Relaxed surfaces of MgHgAs4 (F222)

Miller indices refer to the conventional cell with roughly a = 11.2 Å, b = 11.4 Å, c = 4.7 Å. A slab's termination, or an adsorbate's site, needn't be the most stable one. Unless it was free, the lattice is the bulk crystal's, which may come from another functional.

A (010) slab (24 As, 6 Hg and 6 Mg atoms), relaxed in r2SCAN with the first 14 atoms held:
36
Lattice="6.089 0 0 -2.4761 8.6569 0 0 0 31.4393" pbc="T T F"
Hg 3.948 2.164 12.866
Hg -0.335 6.493 12.866
As 4.264 0.13 14.654
As 3.631 4.198 14.654
As -0.018 4.458 14.654
As -0.651 8.527 14.654
Mg 0.903 2.164 15.72
Mg 2.71 6.493 15.72
As 4.713 1.206 16.785
As 3.182 3.123 16.785
As 0.431 5.534 16.785
As -1.1 7.451 16.785
Hg 3.044 0 18.573
Hg -1.238 4.328 18.573
Hg 3.03 0.013 7.836
As 5.347 2.362 8.913
As -1.755 6.32 8.917
As 2.929 2.278 8.952
As 0.664 6.406 8.955
Mg 6.079 0.014 10.003
Mg 1.797 4.34 10.236
As 2.305 1.012 11.019
As 1.289 7.674 11.02
As -0.474 3.364 11.104
As 4.069 5.314 11.108
As 2.714 2.039 20.331
As 5.173 2.291 20.334
As -1.571 6.317 20.412
As 0.893 6.665 20.412
Mg 0.215 0.083 21.33
Mg 1.584 4.243 21.337
As 3.985 5.028 22.468
As 1.428 7.959 22.465
As 2.302 1.137 22.552
As -0.505 3.189 22.556
Hg -0.337 6.493 23.568

A (010) slab (24 As, 6 Hg and 6 Mg atoms), relaxed in r2SCAN:
36
Lattice="4.6903 0 0 0 11.2385 0 0 0 31.4393" pbc="T T F"
Hg 3.518 2.81 7.722
As 4.208 7.415 8.876
As 2.828 9.442 8.876
As 1.61 1.65 9.023
As 0.735 3.969 9.023
Mg 2.469 5.926 10.091
Mg 4.566 10.931 10.091
As 2.957 1.702 11.058
As 4.078 3.917 11.058
As 0.515 7.368 11.093
As 1.83 9.489 11.093
Hg 1.173 2.81 12.831
Hg 3.518 8.429 12.908
As 4.101 1.729 14.599
As 2.934 3.89 14.599
As 1.763 7.357 14.71
As 0.582 9.501 14.71
Mg 2.358 0 15.72
Mg 4.677 5.619 15.72
As 0.582 1.738 16.73
As 1.763 3.881 16.73
As 2.934 7.348 16.841
As 4.101 9.509 16.841
Hg 3.518 2.81 18.531
Hg 1.173 8.429 18.609
As 1.83 1.749 20.347
As 0.515 3.87 20.347
As 4.078 7.322 20.381
As 2.957 9.536 20.381
Mg 4.566 0.307 21.348
Mg 2.469 5.312 21.348
As 0.735 7.269 22.416
As 1.61 9.588 22.416
As 2.828 1.796 22.564
As 4.208 3.823 22.564
Hg 3.518 8.429 23.717

A (010) slab (12 As, 3 Hg and 3 Mg atoms), relaxed in r2SCAN with the first 6 atoms held:
18
Lattice="4.6903 0 0 -2.3451 5.6192 0 0 0 29.6514" pbc="T T F"
As -0.583 1.734 12.866
As 2.928 3.885 12.866
Mg 2.345 0 13.932
As 0.583 1.734 14.997
As 1.762 3.885 14.997
Hg -1.173 2.81 16.785
As 1.786 1.776 7.136
As 0.559 3.843 7.136
Mg 0 0 8.12
As 2.912 1.718 9.282
As -0.567 3.901 9.282
Hg 1.173 2.81 11.033
As 1.793 1.744 18.651
As 0.552 3.875 18.651
Mg 0 0 19.531
As 3.005 1.697 20.744
As -0.66 3.922 20.744
Hg 1.173 2.81 22.544

A (131) slab (20 As, 5 Hg and 5 Mg atoms), relaxed in r2SCAN with the first 9 atoms held:
30
Lattice="6.089 0 0 2.7096 8.644 0 0 0 27.1828" pbc="T T F"
As 4.713 5.376 11.45
Mg 5.186 2.142 12.875
As 1.376 3.565 13.042
As 5.167 8.554 13.418
Hg 3.044 5.651 13.589
As 2.728 8.359 13.589
As 2.907 2.125 14.308
Mg 6.089 7.534 15.732
As 5.658 0.314 15.9
As 2.329 1.381 7.193
As 6.199 6.376 7.635
Hg 3.226 3.738 7.751
As 3.753 6.303 7.756
As 3.925 0.01 8.42
Mg 0.498 0.712 8.98
Mg 7.003 5.381 9.942
As 3.197 6.787 10.104
As 4.265 3.139 10.579
As 1.801 2.938 10.713
Hg 5.673 8.636 10.829
Hg 0.829 2.601 16.224
As 3.484 5.365 16.321
As 7.147 5.195 16.626
As 3.877 7.589 17.236
Mg 4.312 4.326 18.641
As 6.683 5.692 19.002
Hg 7.77 8.075 19.048
As 5.522 1.98 19.243
As 1.63 2.083 19.893
As 2.205 4.363 20.245

A (311) slab (20 As, 5 Hg and 5 Mg atoms), relaxed in r2SCAN with the first 8 atoms held:
30
Lattice="6.1695 0 0 -2.6743 8.5977 0 0 0 27.0923" pbc="T T F"
Hg -1.372 6.372 11.426
As 1.84 1.046 12.831
Mg 1.712 4.536 13.553
As 2.028 7.21 13.57
As -0.386 7.413 13.746
As 3.368 2.475 14.065
Hg 5.689 1.058 14.262
As 0.057 4.33 15.666
As 2.631 3.165 7.048
As 3.156 0.886 7.647
As 4.239 4.502 8.247
As 5.348 0.794 8.352
Hg 0.459 3.118 8.549
Mg 3.123 6.82 8.634
As 0.872 6.409 9.928
As 3.759 3.999 10.624
Mg 3.564 1.341 10.704
As 1.346 4.203 10.89
As 2.408 7.828 11.231
As 2.911 1.83 16.371
Mg -0.116 7.737 16.498
As 0.476 2.072 16.562
As 1.594 5.716 16.932
Hg 4.011 4.214 17.355
As -1.633 7.576 18.689
Mg 1.723 2.639 18.933
As 1.112 5.187 19.305
Hg 2.061 8.183 19.31
As -1.291 5.289 19.587
As 2.444 0.385 20.126

A (100) slab (24 As, 6 Hg and 6 Mg atoms), relaxed in r2SCAN with the first 14 atoms held:
36
Lattice="6.1695 0 0 -2.6038 8.6764 0 0 0 31.1777" pbc="T T F"
Mg 0.891 2.169 12.779
Mg 2.674 6.507 12.779
As 1.207 0.134 14.513
As 0.576 4.204 14.513
As 2.99 4.472 14.513
As 2.359 8.542 14.513
Hg 3.976 2.169 15.589
Hg -0.411 6.507 15.589
As 1.655 1.225 16.664
As 0.128 3.113 16.664
As 3.438 5.563 16.664
As 1.91 7.451 16.664
Mg 0 0 18.398
Mg 1.783 4.338 18.398
Mg 5.331 0.011 8.372
As 2.124 2.42 8.785
As 1.347 6.243 8.779
As 3.797 6.45 8.817
As -0.279 2.375 8.931
Hg 0.235 8.657 9.622
Hg 4.812 4.397 10.632
As -1.943 7.748 10.95
As 5.348 1.03 11.027
As 2.464 3.389 11.006
As 1.009 5.378 11.037
As -0.449 2.038 20.089
As 1.409 6.349 20.139
As 1.967 2.359 20.151
As 3.851 6.662 20.203
Hg 3.103 0.144 20.907
Hg 4.583 4.309 21.474
As 5.489 1.078 22.344
As 0.837 5.107 22.26
As -1.758 7.83 22.347
As 2.378 3.269 22.396
Mg 1.943 7.29 22.821
